Relaxed structures from a DFT study of the reaction Ga(C2H5)2* → GaH(C2H5)* + C2H4(g) (β-hydride elimination; the group's β H atom goes to the Ga atom that bore the alkyl) at the two atoms of one dimer (Si-Ga(C2H5)2 and Si-H) on otherwise H-covered Si(001)-2×1

They can include metastable forms, forms that only their symmetry keeps from distorting, and reference structures, such as a clean host or a free molecule. Many lattices were held, and may come from another functional. Learned potentials proposed many of the starting structures, and made any amorphous part.

A slab (4 C, 1 Ga, 57 H and 112 Si atoms), relaxed in r2SCAN+rVV10 with the first 64 atoms held:
174
Lattice="15.3748 0 0 0 15.3748 0 0 0 27.5" pbc="T T F"
H 1.922 0.789 6
H 5.766 0.789 6
H 9.609 0.789 6
H 13.453 0.789 6
H 1.922 3.055 6
H 5.766 3.055 6
H 9.609 3.055 6
H 13.453 3.055 6
H 1.922 4.633 6
H 5.766 4.633 6
H 9.609 4.633 6
H 13.453 4.633 6
H 1.922 6.899 6
H 5.766 6.899 6
H 9.609 6.899 6
H 13.453 6.899 6
H 1.922 8.476 6
H 5.766 8.476 6
H 9.609 8.476 6
H 13.453 8.476 6
H 1.922 10.742 6
H 5.766 10.742 6
H 9.609 10.742 6
H 13.453 10.742 6
H 1.922 12.32 6
H 5.766 12.32 6
H 9.609 12.32 6
H 13.453 12.32 6
H 1.922 14.586 6
H 5.766 14.586 6
H 9.609 14.586 6
H 13.453 14.586 6
Si 1.922 1.922 6.968
Si 5.766 1.922 6.968
Si 9.609 1.922 6.968
Si 13.453 1.922 6.968
Si 1.922 5.766 6.968
Si 5.766 5.766 6.968
Si 9.609 5.766 6.968
Si 13.453 5.766 6.968
Si 1.922 9.609 6.968
Si 5.766 9.609 6.968
Si 9.609 9.609 6.968
Si 13.453 9.609 6.968
Si 1.922 13.453 6.968
Si 5.766 13.453 6.968
Si 9.609 13.453 6.968
Si 13.453 13.453 6.968
Si 0 1.922 8.327
Si 3.844 1.922 8.327
Si 7.687 1.922 8.327
Si 11.531 1.922 8.327
Si 0 5.766 8.327
Si 3.844 5.766 8.327
Si 7.687 5.766 8.327
Si 11.531 5.766 8.327
Si 0 9.609 8.327
Si 3.844 9.609 8.327
Si 7.687 9.609 8.327
Si 11.531 9.609 8.327
Si 0 13.453 8.327
Si 3.844 13.453 8.327
Si 7.687 13.453 8.327
Si 11.531 13.453 8.327
Si 3.877 0 9.681
Si 7.653 0 9.68
Si 11.564 0 9.681
Si 15.341 -0.001 9.68
Si 3.879 3.845 9.685
Si 7.653 3.844 9.683
Si 11.561 3.844 9.682
Si 15.343 3.843 9.68
Si 3.879 7.687 9.685
Si 7.655 7.688 9.685
Si 11.561 7.687 9.683
Si 15.342 7.688 9.683
Si 3.88 11.53 9.685
Si 7.655 11.53 9.684
Si 11.563 11.531 9.682
Si 15.342 11.531 9.681
Si 9.608 0.002 10.95
Si 1.922 3.844 10.954
Si 9.606 3.845 10.955
Si 1.923 7.686 10.955
Si 9.608 7.688 10.96
Si 1.922 11.531 10.952
Si 9.609 11.527 10.957
Si 1.92 15.372 10.95
Si 5.765 0 11.121
Si 13.453 -0.001 11.119
Si 5.768 3.848 11.13
Si 13.453 3.841 11.116
Si 5.767 7.686 11.13
Si 13.452 7.689 11.12
Si 5.77 11.526 11.13
Si 13.452 11.532 11.119
Si 1.918 1.919 12.261
Si 9.608 1.921 12.266
Si 1.923 5.765 12.271
Si 9.598 5.765 12.271
Si 1.921 9.61 12.266
Si 9.611 9.608 12.279
Si 1.921 13.452 12.267
Si 9.606 13.455 12.26
Si 5.766 1.921 12.522
Si 13.451 1.92 12.518
Si 5.771 5.769 12.541
Si 13.452 5.763 12.512
Si 5.775 9.603 12.538
Si 13.45 9.613 12.52
Si 5.765 13.453 12.523
Si 13.453 13.453 12.519
Si 11.422 5.761 13.743
Si 11.419 13.456 13.748
Si 0.106 1.919 13.755
Si 3.73 1.918 13.751
Si 7.797 1.921 13.762
Si 11.422 1.92 13.757
Si 0.103 5.763 13.755
Si 3.732 5.764 13.773
Si 7.804 5.786 13.788
Si 0.105 9.612 13.755
Si 3.732 9.608 13.759
Si 7.811 9.589 13.785
Si 11.426 9.612 13.77
Si 0.108 13.452 13.76
Si 3.733 13.452 13.762
Si 7.798 13.454 13.757
Si 0.716 0 14.976
Si 3.123 0.001 14.976
Si 8.407 -0.001 14.978
Si 10.814 -0.001 14.974
Si 0.71 3.841 14.972
Si 3.115 3.832 14.973
Si 8.413 3.844 14.975
Si 10.819 3.845 14.969
Si 0.701 7.688 14.97
Si 3.103 7.692 14.974
Si 10.818 7.675 14.965
Si 0.716 11.53 14.978
Si 3.123 11.529 14.978
Si 8.406 11.533 14.975
Si 10.817 11.544 14.977
Si 8.408 7.684 15.069
H 5.527 5.882 16.306
H 11.403 7.638 16.339
H 0.182 0.002 16.37
H 3.658 0.006 16.37
H 0.177 3.839 16.366
H 3.634 3.794 16.369
H 7.906 3.828 16.38
H 11.354 3.849 16.364
H 0.169 7.689 16.365
H 3.604 7.718 16.378
H 0.182 11.529 16.372
H 3.657 11.528 16.373
H 7.859 11.545 16.366
H 11.369 11.582 16.362
H 7.875 15.37 16.373
H 11.351 15.369 16.367
C 5.531 5.813 17.4
Ga 7.774 7.781 17.403
H 10.456 9.52 17.418
H 6.154 4.953 17.661
H 4.507 5.58 17.709
H 5.334 7.918 17.87
C 6.043 7.096 18.045
H 9.267 10.605 18.123
C 9.881 9.724 18.325
C 9.033 8.524 18.731
H 9.681 7.673 18.99
H 6.112 6.989 19.134
H 10.6 10.001 19.104
H 8.453 8.739 19.636

A slab (4 C, 1 Ga, 57 H and 112 Si atoms), relaxed in r2SCAN+rVV10 with the first 64 atoms held:
174
Lattice="15.3748 0 0 0 15.3748 0 0 0 27.5" pbc="T T F"
H 1.922 0.789 6
H 5.766 0.789 6
H 9.609 0.789 6
H 13.453 0.789 6
H 1.922 3.055 6
H 5.766 3.055 6
H 9.609 3.055 6
H 13.453 3.055 6
H 1.922 4.633 6
H 5.766 4.633 6
H 9.609 4.633 6
H 13.453 4.633 6
H 1.922 6.899 6
H 5.766 6.899 6
H 9.609 6.899 6
H 13.453 6.899 6
H 1.922 8.476 6
H 5.766 8.476 6
H 9.609 8.476 6
H 13.453 8.476 6
H 1.922 10.742 6
H 5.766 10.742 6
H 9.609 10.742 6
H 13.453 10.742 6
H 1.922 12.32 6
H 5.766 12.32 6
H 9.609 12.32 6
H 13.453 12.32 6
H 1.922 14.586 6
H 5.766 14.586 6
H 9.609 14.586 6
H 13.453 14.586 6
Si 1.922 1.922 6.968
Si 5.766 1.922 6.968
Si 9.609 1.922 6.968
Si 13.453 1.922 6.968
Si 1.922 5.766 6.968
Si 5.766 5.766 6.968
Si 9.609 5.766 6.968
Si 13.453 5.766 6.968
Si 1.922 9.609 6.968
Si 5.766 9.609 6.968
Si 9.609 9.609 6.968
Si 13.453 9.609 6.968
Si 1.922 13.453 6.968
Si 5.766 13.453 6.968
Si 9.609 13.453 6.968
Si 13.453 13.453 6.968
Si 0 1.922 8.327
Si 3.844 1.922 8.327
Si 7.687 1.922 8.327
Si 11.531 1.922 8.327
Si 0 5.766 8.327
Si 3.844 5.766 8.327
Si 7.687 5.766 8.327
Si 11.531 5.766 8.327
Si 0 9.609 8.327
Si 3.844 9.609 8.327
Si 7.687 9.609 8.327
Si 11.531 9.609 8.327
Si 0 13.453 8.327
Si 3.844 13.453 8.327
Si 7.687 13.453 8.327
Si 11.531 13.453 8.327
Si 3.877 0 9.681
Si 7.655 0 9.681
Si 11.566 0 9.68
Si 15.343 0 9.681
Si 3.877 3.844 9.682
Si 7.656 3.843 9.682
Si 11.567 3.842 9.679
Si 15.342 3.845 9.684
Si 3.877 7.688 9.683
Si 7.654 7.688 9.683
Si 11.562 7.688 9.683
Si 15.342 7.688 9.684
Si 3.878 11.53 9.684
Si 7.656 11.531 9.683
Si 11.564 11.53 9.683
Si 15.341 11.53 9.684
Si 9.614 3.84 10.948
Si 9.612 15.372 10.949
Si 1.923 0.001 10.954
Si 1.923 3.845 10.955
Si 1.923 7.689 10.956
Si 9.609 7.687 10.955
Si 1.922 11.531 10.956
Si 9.61 11.527 10.956
Si 5.765 -0.001 11.121
Si 13.454 0 11.12
Si 5.766 3.843 11.121
Si 13.452 3.846 11.125
Si 5.765 7.688 11.125
Si 13.452 7.687 11.123
Si 5.767 11.529 11.125
Si 13.451 11.528 11.126
Si 1.924 1.923 12.268
Si 9.613 1.918 12.261
Si 1.923 5.767 12.27
Si 9.611 5.76 12.259
Si 1.922 9.61 12.272
Si 9.603 9.606 12.274
Si 1.922 13.454 12.268
Si 9.612 13.452 12.264
Si 5.766 1.921 12.52
Si 13.454 1.921 12.521
Si 5.77 5.763 12.522
Si 13.448 5.769 12.528
Si 5.772 9.608 12.531
Si 13.445 9.604 12.529
Si 5.766 13.453 12.522
Si 13.453 13.454 12.521
Si 7.806 5.771 13.747
Si 0.111 1.922 13.759
Si 3.736 1.923 13.761
Si 7.801 1.916 13.751
Si 11.423 1.92 13.757
Si 0.109 5.766 13.762
Si 3.739 5.764 13.762
Si 11.411 5.77 13.765
Si 0.107 9.608 13.762
Si 3.737 9.614 13.765
Si 7.801 9.589 13.777
Si 11.41 9.601 13.77
Si 0.109 13.455 13.759
Si 3.734 13.455 13.761
Si 7.8 13.452 13.755
Si 11.423 13.453 13.759
Si 0.718 0.002 14.978
Si 3.125 0.002 14.979
Si 10.814 0 14.977
Si 0.718 3.844 14.978
Si 3.126 3.844 14.981
Si 8.407 3.84 14.958
Si 10.812 3.841 14.971
Si 0.719 7.688 14.982
Si 3.128 7.688 14.975
Si 8.358 7.662 15.039
Si 10.777 7.684 14.994
Si 0.713 11.533 14.976
Si 3.119 11.536 14.98
Si 8.409 11.532 14.972
Si 10.814 11.532 14.977
Si 8.407 15.373 14.974
H 0.184 0.002 16.372
H 3.658 0.003 16.373
H 7.872 0.003 16.367
H 11.348 0.001 16.371
H 0.182 3.841 16.371
H 3.658 3.845 16.377
H 7.885 3.818 16.355
H 11.338 3.839 16.369
H 0.191 7.687 16.378
H 3.665 7.686 16.37
H 11.344 7.681 16.377
H 0.182 11.534 16.372
H 3.636 11.547 16.38
H 11.343 11.536 16.373
H 7.892 11.571 16.37
H 5.841 10.141 16.643
H 5.671 5.617 16.754
Ga 7.216 7.596 17.164
C 6.176 5.99 17.655
C 5.805 9.964 17.725
H 6.902 5.209 17.917
H 4.895 9.387 17.922
H 7.944 9.876 18.113
C 7.061 9.244 18.234
H 5.675 10.944 18.197
H 4.426 6.952 18.534
C 5.188 6.213 18.797
H 4.662 5.29 19.065
H 6.962 9.01 19.298
H 5.69 6.575 19.699

A slab (4 C, 1 Ga, 57 H and 112 Si atoms), relaxed in r2SCAN+rVV10 with the first 64 atoms held:
174
Lattice="15.3748 0 0 0 15.3748 0 0 0 27.5" pbc="T T F"
H 1.922 0.789 6
H 5.766 0.789 6
H 9.609 0.789 6
H 13.453 0.789 6
H 1.922 3.055 6
H 5.766 3.055 6
H 9.609 3.055 6
H 13.453 3.055 6
H 1.922 4.633 6
H 5.766 4.633 6
H 9.609 4.633 6
H 13.453 4.633 6
H 1.922 6.899 6
H 5.766 6.899 6
H 9.609 6.899 6
H 13.453 6.899 6
H 1.922 8.476 6
H 5.766 8.476 6
H 9.609 8.476 6
H 13.453 8.476 6
H 1.922 10.742 6
H 5.766 10.742 6
H 9.609 10.742 6
H 13.453 10.742 6
H 1.922 12.32 6
H 5.766 12.32 6
H 9.609 12.32 6
H 13.453 12.32 6
H 1.922 14.586 6
H 5.766 14.586 6
H 9.609 14.586 6
H 13.453 14.586 6
Si 1.922 1.922 6.968
Si 5.766 1.922 6.968
Si 9.609 1.922 6.968
Si 13.453 1.922 6.968
Si 1.922 5.766 6.968
Si 5.766 5.766 6.968
Si 9.609 5.766 6.968
Si 13.453 5.766 6.968
Si 1.922 9.609 6.968
Si 5.766 9.609 6.968
Si 9.609 9.609 6.968
Si 13.453 9.609 6.968
Si 1.922 13.453 6.968
Si 5.766 13.453 6.968
Si 9.609 13.453 6.968
Si 13.453 13.453 6.968
Si 0 1.922 8.327
Si 3.844 1.922 8.327
Si 7.687 1.922 8.327
Si 11.531 1.922 8.327
Si 0 5.766 8.327
Si 3.844 5.766 8.327
Si 7.687 5.766 8.327
Si 11.531 5.766 8.327
Si 0 9.609 8.327
Si 3.844 9.609 8.327
Si 7.687 9.609 8.327
Si 11.531 9.609 8.327
Si 0 13.453 8.327
Si 3.844 13.453 8.327
Si 7.687 13.453 8.327
Si 11.531 13.453 8.327
Si 3.877 0 9.682
Si 7.655 0 9.683
Si 11.564 0 9.683
Si 15.343 0 9.683
Si 3.877 3.843 9.683
Si 7.655 3.843 9.682
Si 11.564 3.843 9.682
Si 15.341 3.844 9.684
Si 3.876 7.687 9.682
Si 7.654 7.687 9.682
Si 11.565 7.687 9.68
Si 15.343 7.688 9.684
Si 3.877 11.531 9.682
Si 7.656 11.532 9.682
Si 11.57 11.533 9.678
Si 15.344 11.53 9.685
Si 9.611 7.687 10.95
Si 9.616 11.537 10.945
Si 1.923 -0.001 10.956
Si 9.61 0 10.955
Si 1.922 3.843 10.955
Si 9.61 3.844 10.954
Si 1.923 7.688 10.957
Si 1.924 11.528 10.957
Si 5.766 -0.001 11.122
Si 13.454 -0.001 11.124
Si 5.766 3.844 11.123
Si 13.452 3.844 11.124
Si 5.765 7.687 11.121
Si 13.453 7.688 11.123
Si 5.766 11.53 11.122
Si 13.454 11.529 11.125
Si 9.617 9.616 12.25
Si 1.923 1.921 12.269
Si 9.61 1.922 12.268
Si 1.921 5.764 12.269
Si 9.604 5.766 12.265
Si 1.928 9.608 12.275
Si 1.924 13.451 12.27
Si 9.61 13.452 12.268
Si 5.767 1.921 12.522
Si 13.454 1.922 12.524
Si 5.769 5.766 12.523
Si 13.448 5.767 12.526
Si 5.77 9.608 12.522
Si 13.451 9.606 12.528
Si 5.766 13.452 12.523
Si 13.455 13.452 12.525
Si 7.813 9.592 13.732
Si 0.111 1.921 13.762
Si 3.736 1.922 13.763
Si 7.798 1.923 13.76
Si 11.422 1.922 13.762
Si 0.107 5.764 13.762
Si 3.736 5.764 13.76
Si 7.799 5.783 13.76
Si 11.411 5.768 13.762
Si 0.111 9.608 13.763
Si 3.743 9.607 13.77
Si 11.413 9.602 13.76
Si 0.112 13.451 13.763
Si 3.736 13.45 13.763
Si 7.797 13.451 13.762
Si 11.422 13.453 13.762
Si 0.721 -0.001 14.98
Si 3.128 -0.001 14.979
Si 8.407 0 14.978
Si 10.814 0 14.979
Si 0.72 3.843 14.98
Si 3.128 3.845 14.981
Si 10.808 3.845 14.977
Si 8.401 3.851 14.972
Si 0.718 7.685 14.979
Si 3.123 7.684 14.979
Si 8.359 7.7 15.022
Si 10.774 7.684 14.979
Si 0.723 11.529 14.981
Si 3.131 11.529 14.985
Si 8.399 11.515 14.961
Si 10.806 11.528 14.972
H 0.188 -0.001 16.374
H 3.661 0 16.374
H 7.874 -0.001 16.373
H 11.346 -0.001 16.374
H 0.186 3.842 16.374
H 3.661 3.848 16.377
H 7.874 3.838 16.369
H 11.34 3.847 16.372
H 0.191 7.683 16.376
H 3.643 7.67 16.377
H 11.347 7.688 16.36
H 0.187 11.531 16.375
H 3.662 11.536 16.38
H 7.872 11.508 16.361
H 11.333 11.525 16.371
H 5.994 9.092 16.852
Ga 6.964 7.869 16.994
H 6.056 5.555 17.175
H 9.451 9.436 17.479
C 6.405 6.239 17.96
C 8.987 8.759 18.189
H 9.471 7.797 18.331
H 7.278 5.745 18.403
H 4.433 6.949 18.552
H 7.487 10.12 18.819
C 7.929 9.136 18.929
C 5.302 6.452 18.994
H 4.956 5.505 19.423
H 7.512 8.488 19.693
H 5.635 7.077 19.829

A slab (2 C, 1 Ga, 53 H and 112 Si atoms), relaxed in r2SCAN+rVV10 with the first 64 atoms held:
168
Lattice="15.3748 0 0 0 15.3748 0 0 0 27.5" pbc="T T F"
H 1.922 0.789 6
H 5.766 0.789 6
H 9.609 0.789 6
H 13.453 0.789 6
H 1.922 3.055 6
H 5.766 3.055 6
H 9.609 3.055 6
H 13.453 3.055 6
H 1.922 4.633 6
H 5.766 4.633 6
H 9.609 4.633 6
H 13.453 4.633 6
H 1.922 6.899 6
H 5.766 6.899 6
H 9.609 6.899 6
H 13.453 6.899 6
H 1.922 8.476 6
H 5.766 8.476 6
H 9.609 8.476 6
H 13.453 8.476 6
H 1.922 10.742 6
H 5.766 10.742 6
H 9.609 10.742 6
H 13.453 10.742 6
H 1.922 12.32 6
H 5.766 12.32 6
H 9.609 12.32 6
H 13.453 12.32 6
H 1.922 14.586 6
H 5.766 14.586 6
H 9.609 14.586 6
H 13.453 14.586 6
Si 1.922 1.922 6.968
Si 5.766 1.922 6.968
Si 9.609 1.922 6.968
Si 13.453 1.922 6.968
Si 1.922 5.766 6.968
Si 5.766 5.766 6.968
Si 9.609 5.766 6.968
Si 13.453 5.766 6.968
Si 1.922 9.609 6.968
Si 5.766 9.609 6.968
Si 9.609 9.609 6.968
Si 13.453 9.609 6.968
Si 1.922 13.453 6.968
Si 5.766 13.453 6.968
Si 9.609 13.453 6.968
Si 13.453 13.453 6.968
Si 0 1.922 8.327
Si 3.844 1.922 8.327
Si 7.687 1.922 8.327
Si 11.531 1.922 8.327
Si 0 5.766 8.327
Si 3.844 5.766 8.327
Si 7.687 5.766 8.327
Si 11.531 5.766 8.327
Si 0 9.609 8.327
Si 3.844 9.609 8.327
Si 7.687 9.609 8.327
Si 11.531 9.609 8.327
Si 0 13.453 8.327
Si 3.844 13.453 8.327
Si 7.687 13.453 8.327
Si 11.531 13.453 8.327
Si 3.876 0 9.682
Si 7.654 0 9.682
Si 11.565 0 9.682
Si 15.342 0 9.683
Si 3.876 3.844 9.682
Si 7.656 3.843 9.682
Si 11.566 3.843 9.682
Si 15.341 3.845 9.685
Si 3.876 7.687 9.682
Si 7.654 7.687 9.682
Si 11.564 7.687 9.682
Si 15.341 7.687 9.684
Si 3.876 11.531 9.682
Si 7.655 11.531 9.682
Si 11.566 11.532 9.681
Si 15.341 11.531 9.684
Si 1.922 0 10.955
Si 9.61 -0.001 10.953
Si 1.922 3.845 10.956
Si 9.612 3.842 10.952
Si 1.921 7.687 10.955
Si 9.609 7.686 10.952
Si 1.922 11.532 10.955
Si 9.612 11.533 10.951
Si 5.765 0 11.122
Si 13.453 0 11.123
Si 5.766 3.843 11.121
Si 13.451 3.846 11.127
Si 5.764 7.687 11.122
Si 13.451 7.688 11.125
Si 5.766 11.532 11.121
Si 13.452 11.53 11.126
Si 1.922 1.923 12.269
Si 9.61 1.921 12.265
Si 1.922 5.766 12.271
Si 9.607 5.764 12.263
Si 1.92 9.609 12.269
Si 9.608 9.61 12.261
Si 1.922 13.453 12.269
Si 9.61 13.453 12.267
Si 5.765 1.921 12.522
Si 13.452 1.922 12.524
Si 5.768 5.764 12.521
Si 13.446 5.77 12.531
Si 5.769 9.61 12.52
Si 13.447 9.606 12.529
Si 5.766 13.453 12.522
Si 13.452 13.453 12.525
Si 0.11 1.922 13.762
Si 3.735 1.922 13.762
Si 7.797 1.919 13.756
Si 11.42 1.922 13.761
Si 0.109 5.767 13.765
Si 3.738 5.764 13.762
Si 7.8 5.774 13.753
Si 11.408 5.771 13.769
Si 0.109 9.609 13.764
Si 3.737 9.613 13.757
Si 7.802 9.6 13.753
Si 11.409 9.607 13.766
Si 0.109 13.453 13.762
Si 3.735 13.454 13.761
Si 7.797 13.451 13.758
Si 11.419 13.452 13.763
Si 0.718 0 14.98
Si 3.126 0 14.98
Si 10.811 0 14.979
Si 0.719 3.844 14.981
Si 3.127 3.844 14.982
Si 8.4 3.844 14.967
Si 10.807 3.843 14.978
Si 0.721 7.688 14.984
Si 3.131 7.69 14.974
Si 8.361 7.683 15.019
Si 10.781 7.692 14.991
Si 0.719 11.532 14.981
Si 3.127 11.532 14.979
Si 8.398 11.527 14.974
Si 10.805 11.532 14.98
Si 8.404 15.373 14.977
H 0.185 0 16.374
H 3.66 0 16.374
H 7.868 -0.001 16.37
H 11.344 0.002 16.373
H 0.185 3.842 16.376
H 3.662 3.846 16.377
H 7.869 3.83 16.362
H 11.336 3.842 16.374
H 0.194 7.688 16.38
H 3.675 7.696 16.367
H 11.338 7.69 16.376
H 0.186 11.532 16.375
H 3.663 11.529 16.373
H 7.862 11.534 16.367
H 11.338 11.529 16.374
H 5.776 5.67 16.915
Ga 7.228 7.734 17.133
C 6.267 6.142 17.776
H 7.221 9.057 17.966
H 7.048 5.431 18.081
H 4.478 7.065 18.614
C 5.283 6.39 18.916
H 4.816 5.459 19.254
H 5.775 6.844 19.781
